Relaxed structures from a DFT study of Sb on Al's site at the 1/2⟨110⟩ edge dislocation in Al (Fm-3m)

They can include metastable forms and reference structures, such as a clean host or a free molecule. Learned potentials proposed many of the starting structures, and made any amorphous part.

The defect in the dipole's cell (Al743Sb), relaxed in PBEsol with the first 504 atoms held:
744
Lattice="44.2214 0 0 0.0733 27.8419 2.4589 0 0 9.8355" pbc="T T T"
Al 5.705 1.381 0.748
Al 17.616 1.38 0.744
Al 8.663 1.494 0.717
Al 11.652 1.538 0.703
Al 14.649 1.497 0.713
Al 44.054 1.094 0.795
Al 2.763 1.239 0.775
Al 20.571 1.227 0.774
Al 29.549 7.71 0.784
Al 32.38 7.662 0.786
Al 35.214 7.672 0.785
Al 38.047 7.735 0.78
Al 26.724 7.805 0.781
Al 40.875 7.838 0.775
Al 23.913 7.932 0.781
Al 43.688 7.966 0.775
Al 2.254 8.104 0.787
Al 21.132 8.079 0.795
Al 18.395 8.247 0.841
Al 4.997 8.258 0.827
Al 7.69 8.405 0.917
Al 15.707 8.394 0.939
Al 10.361 8.413 1.019
Al 13.035 8.398 1.031
Al 7.086 3.719 1.524
Al 16.238 3.718 1.517
Al 10.112 3.793 1.476
Al 13.195 3.79 1.47
Al 39.597 3.172 1.621
Al 25.085 3.265 1.61
Al 42.499 3.298 1.605
Al 1.188 3.435 1.587
Al 22.164 3.411 1.589
Al 4.118 3.578 1.564
Al 19.221 3.568 1.561
Al 30.992 10.008 1.591
Al 33.796 9.988 1.591
Al 36.602 10.023 1.591
Al 28.193 10.083 1.593
Al 39.405 10.11 1.591
Al 25.406 10.202 1.598
Al 42.198 10.234 1.595
Al 0.751 10.38 1.605
Al 22.637 10.352 1.61
Al 3.505 10.539 1.625
Al 19.889 10.521 1.634
Al 0.529 17.454 1.637
Al 3.306 17.599 1.646
Al 20.097 17.596 1.641
Al 6.101 17.719 1.649
Al 17.312 17.719 1.646
Al 8.904 17.8 1.65
Al 11.71 17.828 1.65
Al 14.514 17.8 1.649
Al 6.241 10.697 1.658
Al 17.155 10.689 1.668
Al 8.977 10.79 1.696
Al 11.7 10.8 1.716
Al 14.421 10.78 1.704
Al 11.655 6.036 2.095
Al 8.524 6.027 2.199
Al 14.783 6.018 2.173
Al 5.454 5.922 2.335
Al 17.883 5.912 2.322
Al 29.497 5.393 2.436
Al 35.23 5.352 2.439
Al 38.097 5.42 2.431
Al 26.625 5.492 2.425
Al 40.967 5.527 2.42
Al 23.745 5.62 2.411
Al 43.842 5.652 2.407
Al 2.512 5.784 2.388
Al 20.845 5.761 2.386
Al 40.745 12.508 2.413
Al 24.095 12.63 2.425
Al 43.51 12.657 2.426
Al 2.047 12.819 2.445
Al 21.346 12.799 2.448
Al 1.468 26.739 2.443
Al 22.008 26.727 2.445
Al 4.394 26.88 2.424
Al 19.069 26.879 2.423
Al 7.321 27.003 2.404
Al 16.133 27.007 2.401
Al 4.802 12.976 2.467
Al 18.598 12.964 2.473
Al 7.563 13.094 2.491
Al 10.326 13.146 2.512
Al 13.083 13.143 2.515
Al 15.841 13.085 2.497
Al 1.818 19.867 2.466
Al 4.633 19.992 2.464
Al 18.784 19.995 2.46
Al 7.463 20.091 2.46
Al 10.297 20.148 2.455
Al 13.13 20.15 2.454
Al 15.961 20.096 2.456
Al 42.76 26.595 2.463
Al 22.045 1.147 3.245
Al 1.297 1.166 3.244
Al 4.233 1.311 3.221
Al 19.095 1.305 3.219
Al 7.181 1.444 3.191
Al 16.135 1.446 3.186
Al 10.153 1.526 3.166
Al 13.155 1.528 3.164
Al 30.964 7.679 3.245
Al 33.797 7.66 3.245
Al 36.631 7.697 3.241
Al 28.135 7.753 3.241
Al 39.463 7.782 3.236
Al 25.316 7.866 3.239
Al 42.284 7.9 3.233
Al 0.865 8.034 3.237
Al 22.517 8.003 3.244
Al 42.077 14.936 3.246
Al 42.591 1.023 3.263
Al 3.632 8.179 3.261
Al 19.757 8.16 3.271
Al 6.349 8.34 3.325
Al 17.047 8.333 3.343
Al 0.611 15.098 3.266
Al 22.78 15.08 3.26
Al 20.027 15.244 3.281
Al 3.373 15.255 3.282
Al 6.145 15.385 3.292
Al 17.263 15.379 3.293
Al 8.927 15.467 3.3
Al 11.709 15.494 3.305
Al 14.488 15.464 3.302
Al 0.233 22.114 3.297
Al 3.112 22.243 3.283
Al 20.329 22.245 3.282
Al 5.983 22.359 3.272
Al 8.851 22.444 3.263
Al 14.583 22.448 3.261
Al 17.453 22.364 3.269
Al 11.717 22.477 3.258
Al 9.027 8.428 3.433
Al 11.697 8.394 3.499
Al 14.37 8.41 3.452
Al 11.652 3.796 3.923
Al 2.65 3.506 4.036
Al 20.697 3.488 4.035
Al 17.735 3.647 4
Al 5.596 3.651 4.005
Al 8.59 3.769 3.958
Al 14.726 3.768 3.95
Al 32.394 9.991 4.05
Al 35.199 9.999 4.049
Al 38.005 10.061 4.05
Al 41.047 3.233 4.072
Al 23.627 3.337 4.059
Al 43.952 3.366 4.055
Al 29.592 10.04 4.051
Al 26.798 10.138 4.054
Al 40.803 10.168 4.051
Al 24.019 10.274 4.062
Al 43.587 10.305 4.057
Al 21.261 10.434 4.079
Al 2.13 10.458 4.072
Al 4.874 10.62 4.099
Al 18.521 10.609 4.109
Al 15.787 10.747 4.146
Al 7.609 10.757 4.136
Al 43.371 17.377 4.088
Al 1.915 17.529 4.102
Al 21.483 17.522 4.095
Al 4.702 17.663 4.107
Al 18.706 17.662 4.103
Al 7.502 17.765 4.108
Al 10.307 17.821 4.109
Al 13.113 17.821 4.108
Al 15.914 17.766 4.107
Al 1.567 24.467 4.101
Al 4.472 24.598 4.084
Al 18.979 24.6 4.082
Al 7.372 24.71 4.068
Al 16.072 24.715 4.065
Al 10.271 24.779 4.057
Al 13.17 24.782 4.056
Al 10.341 10.801 4.169
Al 13.059 10.794 4.173
Al 10.096 6.039 4.586
Al 13.213 6.032 4.57
Al 6.968 5.985 4.738
Al 16.353 5.978 4.715
Al 19.376 5.836 4.822
Al 3.973 5.853 4.828
Al 11.724 27.094 4.846
Al 33.797 5.339 4.899
Al 28.062 5.438 4.89
Al 30.931 5.361 4.898
Al 36.663 5.38 4.894
Al 39.532 5.47 4.885
Al 25.187 5.554 4.878
Al 42.403 5.588 4.873
Al 1.063 5.718 4.858
Al 22.299 5.689 4.859
Al 39.358 12.445 4.867
Al 25.473 12.552 4.875
Al 42.129 12.58 4.878
Al 0.669 12.738 4.894
Al 22.72 12.714 4.894
Al 3.424 12.899 4.914
Al 19.973 12.884 4.919
Al 6.181 13.042 4.938
Al 17.221 13.032 4.944
Al 0.419 19.799 4.922
Al 3.223 19.931 4.925
Al 20.191 19.933 4.919
Al 6.047 20.046 4.921
Al 17.374 20.05 4.917
Al 8.88 20.126 4.916
Al 14.546 20.129 4.914
Al 11.713 20.156 4.913
Al 44.226 26.667 4.911
Al 2.931 26.811 4.892
Al 20.538 26.804 4.893
Al 5.857 26.946 4.872
Al 17.601 26.947 4.871
Al 8.787 27.05 4.854
Al 14.664 27.054 4.852
Al 8.945 13.128 4.961
Al 14.462 13.121 4.967
Al 11.705 13.151 4.976
Al 8.663 1.494 5.635
Al 11.652 1.538 5.621
Al 14.649 1.497 5.631
Al 44.054 1.094 5.713
Al 2.763 1.239 5.692
Al 20.571 1.227 5.692
Al 5.705 1.381 5.666
Al 17.616 1.38 5.662
Al 29.549 7.71 5.702
Al 32.38 7.662 5.704
Al 35.214 7.672 5.702
Al 38.047 7.735 5.698
Al 26.724 7.805 5.698
Al 40.875 7.838 5.693
Al 23.913 7.932 5.698
Al 43.688 7.966 5.693
Al 2.254 8.104 5.704
Al 21.132 8.079 5.712
Al 4.997 8.258 5.745
Al 43.454 15.017 5.716
Al 1.99 15.178 5.734
Al 21.405 15.164 5.73
Al 4.758 15.325 5.746
Al 18.647 15.317 5.747
Al 1.674 22.179 5.749
Al 4.548 22.304 5.736
Al 18.89 22.308 5.734
Al 7.418 22.407 5.726
Al 16.018 22.412 5.723
Al 10.284 22.468 5.719
Al 13.15 22.47 5.718
Al 18.395 8.247 5.759
Al 7.69 8.405 5.835
Al 7.536 15.433 5.756
Al 15.876 15.428 5.757
Al 10.318 15.488 5.762
Al 13.099 15.486 5.763
Al 10.361 8.413 5.937
Al 13.035 8.397 5.948
Al 15.707 8.394 5.856
Al 7.086 3.719 6.442
Al 16.238 3.718 6.435
Al 10.112 3.792 6.393
Al 13.195 3.789 6.388
Al 39.597 3.172 6.539
Al 25.085 3.265 6.528
Al 42.499 3.298 6.522
Al 1.188 3.435 6.505
Al 22.164 3.411 6.507
Al 4.118 3.578 6.481
Al 19.221 3.568 6.479
Al 30.992 10.008 6.509
Al 33.796 9.988 6.508
Al 36.602 10.023 6.508
Al 28.193 10.083 6.511
Al 39.405 10.11 6.509
Al 25.406 10.202 6.516
Al 42.198 10.234 6.512
Al 0.751 10.38 6.522
Al 22.637 10.352 6.528
Al 3.505 10.539 6.543
Al 20.435 24.532 6.55
Al 5.922 24.658 6.534
Al 17.525 24.662 6.532
Al 8.822 24.752 6.52
Al 11.72 24.79 6.514
Al 14.621 24.756 6.518
Al 19.889 10.521 6.552
Al 6.241 10.697 6.576
Al 17.155 10.689 6.586
Al 8.977 10.79 6.614
Al 11.7 10.8 6.634
Al 14.421 10.78 6.622
Al 0.529 17.454 6.555
Al 3.306 17.599 6.564
Al 20.097 17.596 6.559
Al 6.101 17.719 6.567
Al 17.312 17.719 6.564
Al 8.904 17.8 6.567
Al 11.71 17.828 6.567
Al 14.514 17.8 6.566
Al 0.112 24.398 6.568
Al 3.02 24.534 6.551
Al 11.655 6.036 7.013
Al 8.525 6.027 7.116
Al 14.782 6.018 7.09
Al 17.883 5.912 7.24
Al 38.097 5.42 7.349
Al 26.625 5.492 7.343
Al 40.967 5.527 7.338
Al 23.745 5.62 7.328
Al 43.842 5.652 7.325
Al 2.512 5.784 7.306
Al 20.845 5.761 7.304
Al 5.454 5.922 7.253
Al 40.745 12.508 7.331
Al 24.095 12.63 7.343
Al 43.51 12.657 7.344
Al 4.394 26.88 7.342
Al 19.069 26.879 7.341
Al 7.321 27.003 7.321
Al 16.133 27.007 7.319
Al 10.255 27.081 7.307
Al 13.195 27.084 7.307
Al 29.497 5.393 7.354
Al 35.23 5.352 7.356
Al 2.047 12.819 7.362
Al 21.346 12.799 7.365
Al 4.802 12.976 7.385
Al 18.598 12.964 7.391
Al 7.563 13.094 7.408
Al 10.326 13.146 7.43
Al 13.083 13.143 7.433
Al 15.841 13.085 7.415
Al 1.818 19.867 7.383
Al 4.633 19.992 7.382
Al 18.784 19.995 7.377
Al 7.463 20.091 7.377
Al 10.297 20.148 7.373
Al 13.13 20.15 7.372
Al 15.961 20.096 7.374
Al 42.76 26.595 7.38
Al 1.468 26.739 7.361
Al 22.008 26.727 7.363
Al 4.233 1.311 8.139
Al 19.095 1.305 8.136
Al 7.181 1.444 8.108
Al 16.135 1.446 8.104
Al 10.153 1.526 8.083
Al 13.154 1.528 8.081
Al 42.591 1.023 8.18
Al 22.045 1.147 8.163
Al 1.297 1.166 8.161
Al 30.964 7.68 8.162
Al 33.797 7.66 8.162
Al 36.631 7.697 8.159
Al 28.135 7.753 8.158
Al 39.463 7.782 8.153
Al 25.316 7.866 8.156
Al 42.284 7.9 8.15
Al 0.865 8.034 8.155
Al 22.518 8.003 8.161
Al 3.632 8.179 8.178
Al 19.757 8.159 8.188
Al 6.349 8.34 8.242
Al 42.077 14.936 8.164
Al 0.611 15.098 8.184
Al 22.78 15.08 8.178
Al 20.027 15.244 8.198
Al 3.373 15.255 8.199
Al 6.145 15.385 8.21
Al 17.263 15.379 8.211
Al 8.927 15.467 8.218
Al 11.709 15.494 8.223
Al 14.488 15.464 8.22
Al 0.233 22.114 8.215
Al 3.112 22.243 8.201
Al 20.329 22.245 8.2
Al 5.983 22.359 8.19
Al 8.851 22.444 8.18
Al 14.583 22.448 8.178
Al 17.453 22.364 8.187
Al 11.717 22.477 8.176
Al 17.047 8.334 8.26
Al 9.026 8.428 8.35
Al 11.697 8.394 8.416
Al 14.37 8.41 8.369
Al 11.652 3.796 8.841
Al 17.735 3.647 8.917
Al 5.597 3.651 8.922
Al 8.59 3.769 8.875
Al 14.726 3.768 8.867
Al 41.047 3.233 8.989
Al 23.627 3.337 8.976
Al 43.952 3.366 8.972
Al 2.649 3.506 8.953
Al 20.697 3.488 8.953
Al 29.592 10.04 8.968
Al 32.394 9.991 8.967
Al 35.199 9.999 8.967
Al 26.798 10.138 8.971
Al 38.005 10.061 8.967
Al 40.803 10.168 8.969
Al 24.019 10.274 8.979
Al 43.587 10.305 8.975
Al 21.261 10.434 8.996
Al 2.13 10.458 8.99
Al 4.874 10.62 9.017
Al 18.522 10.609 9.026
Al 43.371 17.377 9.005
Al 1.915 17.529 9.019
Al 21.483 17.522 9.012
Al 4.702 17.663 9.024
Al 18.706 17.662 9.021
Al 7.502 17.765 9.025
Al 10.307 17.821 9.026
Al 13.113 17.821 9.025
Al 15.914 17.766 9.024
Al 1.567 24.467 9.018
Al 4.472 24.598 9.001
Al 18.979 24.6 8.999
Al 7.372 24.71 8.985
Al 16.072 24.715 8.983
Al 10.271 24.779 8.975
Al 13.17 24.782 8.974
Al 15.787 10.747 9.063
Al 7.609 10.757 9.053
Al 10.341 10.801 9.086
Al 13.059 10.794 9.09
Al 10.095 6.039 9.503
Al 13.213 6.032 9.488
Al 16.352 5.978 9.631
Al 19.376 5.836 9.739
Al 3.973 5.853 9.745
Al 6.968 5.985 9.654
Al 33.797 5.339 9.816
Al 28.062 5.438 9.807
Al 30.931 5.361 9.815
Al 36.663 5.38 9.811
Al 39.532 5.47 9.802
Al 25.187 5.554 9.795
Al 42.403 5.588 9.79
Al 1.063 5.718 9.775
Al 22.299 5.689 9.777
Al 39.358 12.445 9.784
Al 25.473 12.552 9.792
Al 42.129 12.58 9.795
Al 0.669 12.738 9.811
Al 22.72 12.714 9.812
Al 3.424 12.899 9.832
Al 19.973 12.884 9.837
Al 0.419 19.799 9.839
Al 3.223 19.932 9.842
Al 20.191 19.933 9.836
Al 6.047 20.046 9.838
Al 17.374 20.05 9.834
Al 8.88 20.126 9.833
Al 14.546 20.129 9.831
Al 11.713 20.156 9.83
Al 44.226 26.667 9.828
Al 2.931 26.811 9.81
Al 20.538 26.804 9.81
Al 5.857 26.946 9.79
Al 17.601 26.948 9.788
Al 8.787 27.05 9.771
Al 11.724 27.094 9.764
Al 14.664 27.054 9.77
Al 6.181 13.042 9.855
Al 17.221 13.032 9.861
Al 8.945 13.128 9.878
Al 14.462 13.122 9.884
Al 11.705 13.151 9.893
Al 43.454 15.017 10.633
Al 21.405 15.164 10.648
Al 7.418 22.407 10.643
Al 16.018 22.412 10.64
Al 10.284 22.468 10.636
Al 13.15 22.47 10.635
Al 1.99 15.178 10.651
Al 4.758 15.325 10.664
Al 18.647 15.317 10.664
Al 7.536 15.433 10.673
Al 15.876 15.428 10.674
Al 10.318 15.488 10.68
Al 13.099 15.486 10.681
Al 1.674 22.179 10.666
Al 4.548 22.304 10.654
Al 18.89 22.308 10.651
Al 17.525 24.662 11.449
Al 8.822 24.751 11.437
Al 11.72 24.79 11.431
Al 14.621 24.756 11.435
Al 0.112 24.398 11.485
Al 3.02 24.534 11.468
Al 20.435 24.532 11.468
Al 5.922 24.658 11.452
Al 10.255 27.081 12.225
Al 13.195 27.084 12.224
Al 32.335 0.693 0.828
Al 35.266 0.733 0.823
Al 29.402 0.786 0.815
Al 38.208 0.84 0.822
Al 26.453 0.928 0.808
Al 41.135 0.96 0.811
Al 23.513 1.074 0.795
Al 33.799 16.946 1.54
Al 31.06 16.969 1.55
Al 30.903 3.043 1.627
Al 33.796 3.019 1.63
Al 28.001 3.138 1.618
Al 36.693 3.074 1.626
Al 36.521 17.021 1.574
Al 28.336 17.109 1.586
Al 39.252 17.148 1.602
Al 25.608 17.277 1.613
Al 41.992 17.3 1.622
Al 22.862 17.442 1.63
Al 32.452 19.257 2.264
Al 35.101 19.349 2.3
Al 29.794 19.387 2.342
Al 32.365 5.341 2.439
Al 32.404 12.315 2.399
Al 35.191 12.321 2.402
Al 29.62 12.367 2.404
Al 37.972 12.391 2.406
Al 26.851 12.479 2.411
Al 37.776 19.435 2.386
Al 27.104 19.553 2.417
Al 40.487 19.585 2.437
Al 24.369 19.717 2.45
Al 43.246 19.725 2.459
Al 21.59 19.862 2.459
Al 33.882 26.231 2.491
Al 30.9 26.267 2.482
Al 27.898 26.431 2.477
Al 36.892 26.352 2.496
Al 39.839 26.468 2.48
Al 24.943 26.58 2.462
Al 33.797 14.63 3.202
Al 31.032 14.655 3.207
Al 36.562 14.683 3.214
Al 28.272 14.76 3.222
Al 39.323 14.791 3.23
Al 25.524 14.912 3.241
Al 30.873 0.731 3.279
Al 33.797 0.703 3.283
Al 36.746 0.792 3.287
Al 27.919 0.864 3.276
Al 39.673 0.898 3.277
Al 24.982 1 3.264
Al 26.092 21.966 3.321
Al 41.583 21.98 3.315
Al 23.196 22.108 3.297
Al 29.02 21.813 3.399
Sb 32.346 21.859 3.413
Al 38.661 21.856 3.361
Al 35.679 21.75 3.488
Al 29.697 17.028 4.031
Al 32.431 16.952 4.008
Al 35.158 16.979 4.019
Al 37.889 17.074 4.047
Al 32.35 3.025 4.087
Al 35.242 3.038 4.087
Al 29.456 3.084 4.082
Al 38.147 3.126 4.083
Al 26.543 3.204 4.074
Al 26.971 17.19 4.06
Al 40.622 17.221 4.072
Al 24.236 17.36 4.082
Al 27.731 24.171 4.143
Al 39.969 24.198 4.135
Al 24.802 24.316 4.116
Al 42.887 24.33 4.118
Al 21.885 24.462 4.1
Al 34.069 24.016 4.226
Al 30.671 24.055 4.202
Al 37.035 24.082 4.169
Al 33.79 19.336 4.736
Al 31.113 19.324 4.764
Al 36.447 19.365 4.807
Al 28.453 19.467 4.846
Al 31.013 12.335 4.863
Al 33.796 12.312 4.861
Al 28.237 12.419 4.867
Al 36.58 12.351 4.863
Al 39.132 19.506 4.874
Al 25.74 19.636 4.895
Al 41.864 19.655 4.91
Al 22.984 19.791 4.916
Al 32.391 26.207 4.944
Al 38.375 26.411 4.948
Al 26.411 26.509 4.929
Al 41.305 26.533 4.929
Al 23.472 26.655 4.912
Al 35.428 26.317 4.965
Al 29.358 26.378 4.951
Al 32.336 0.71 5.733
Al 35.267 0.734 5.742
Al 29.401 0.786 5.734
Al 38.208 0.839 5.742
Al 26.452 0.928 5.729
Al 41.134 0.96 5.729
Al 23.513 1.073 5.714
Al 32.415 14.646 5.666
Al 29.655 14.71 5.675
Al 35.176 14.659 5.667
Al 37.943 14.73 5.681
Al 26.897 14.831 5.689
Al 40.699 14.861 5.698
Al 24.152 14.995 5.71
Al 21.758 22.177 5.747
Al 27.553 21.889 5.807
Al 40.131 21.917 5.79
Al 24.641 22.037 5.765
Al 43.027 22.045 5.763
Al 37.185 21.793 5.87
Al 30.645 21.756 6.008
Al 34.046 21.738 6.072
Al 30.904 3.043 6.546
Al 33.796 3.019 6.549
Al 28.001 3.137 6.536
Al 36.693 3.074 6.544
Al 31.071 17.013 6.478
Al 33.787 16.992 6.469
Al 36.524 17.014 6.493
Al 28.334 17.103 6.505
Al 39.254 17.145 6.52
Al 25.606 17.275 6.531
Al 41.993 17.299 6.541
Al 22.862 17.442 6.549
Al 32.361 23.936 6.634
Al 35.546 24.024 6.637
Al 29.216 24.087 6.613
Al 38.504 24.139 6.612
Al 26.267 24.246 6.59
Al 41.429 24.262 6.582
Al 23.343 24.389 6.566
Al 35.114 19.337 7.224
Al 32.449 19.446 7.162
Al 32.404 12.314 7.32
Al 35.189 12.324 7.319
Al 29.622 12.37 7.322
Al 37.971 12.392 7.324
Al 26.852 12.481 7.329
Al 29.783 19.38 7.27
Al 37.784 19.43 7.304
Al 27.1 19.552 7.334
Al 32.365 5.338 7.358
Al 40.49 19.584 7.356
Al 24.367 19.717 7.369
Al 43.246 19.726 7.377
Al 21.591 19.863 7.377
Al 33.899 26.239 7.392
Al 30.885 26.274 7.385
Al 27.893 26.432 7.401
Al 36.895 26.353 7.419
Al 39.839 26.47 7.397
Al 24.943 26.581 7.38
Al 33.796 14.642 8.119
Al 31.034 14.668 8.124
Al 36.56 14.686 8.132
Al 28.274 14.763 8.14
Al 39.322 14.792 8.149
Al 30.87 0.733 8.199
Al 33.799 0.705 8.204
Al 36.738 0.782 8.202
Al 27.929 0.854 8.19
Al 39.671 0.897 8.196
Al 24.983 0.999 8.181
Al 25.524 14.912 8.159
Al 26.092 21.968 8.239
Al 41.583 21.981 8.232
Al 23.197 22.108 8.213
Al 29.024 21.816 8.296
Al 38.663 21.858 8.28
Al 35.682 21.758 8.371
Al 32.357 21.774 8.575
Al 29.702 17.043 8.95
Al 32.431 16.992 8.918
Al 35.154 16.988 8.936
Al 32.35 3.019 9.01
Al 35.243 3.039 9.006
Al 29.455 3.084 9
Al 38.146 3.123 9
Al 26.544 3.201 8.99
Al 37.887 17.076 8.967
Al 26.973 17.191 8.978
Al 40.621 17.222 8.991
Al 24.238 17.36 9
Al 30.748 24.008 9.037
Al 24.803 24.317 9.035
Al 42.885 24.331 9.035
Al 21.887 24.462 9.018
Al 33.997 23.98 9.053
Al 37.019 24.084 9.09
Al 27.748 24.171 9.066
Al 39.97 24.199 9.054
Al 33.771 19.369 9.639
Al 31.129 19.373 9.671
Al 36.437 19.373 9.721
Al 31.012 12.334 9.777
Al 33.797 12.31 9.776
Al 36.583 12.348 9.78
Al 28.235 12.416 9.784
Al 28.454 19.468 9.762
Al 39.126 19.511 9.793
Al 25.742 19.639 9.814
Al 41.861 19.656 9.828
Al 22.985 19.792 9.834
Al 32.391 26.265 9.822
Al 26.417 26.505 9.849
Al 41.303 26.532 9.847
Al 23.474 26.654 9.829
Al 35.394 26.295 9.872
Al 29.394 26.352 9.857
Al 38.371 26.408 9.866
Al 32.414 14.638 10.572
Al 35.182 14.647 10.581
Al 29.648 14.698 10.588
Al 37.943 14.732 10.599
Al 26.897 14.833 10.607
Al 40.699 14.862 10.616
Al 24.152 14.995 10.628
Al 27.54 21.893 10.721
Al 40.134 21.919 10.71
Al 24.637 22.039 10.684
Al 43.027 22.045 10.68
Al 21.758 22.177 10.665
Al 30.488 21.774 10.77
Al 34.201 21.762 10.836
Al 37.186 21.802 10.782
Al 32.363 24.006 11.381
Al 29.25 24.101 11.535
Al 38.495 24.137 11.527
Al 26.275 24.243 11.505
Al 41.43 24.264 11.502
Al 23.343 24.39 11.484
Al 35.513 24.043 11.564
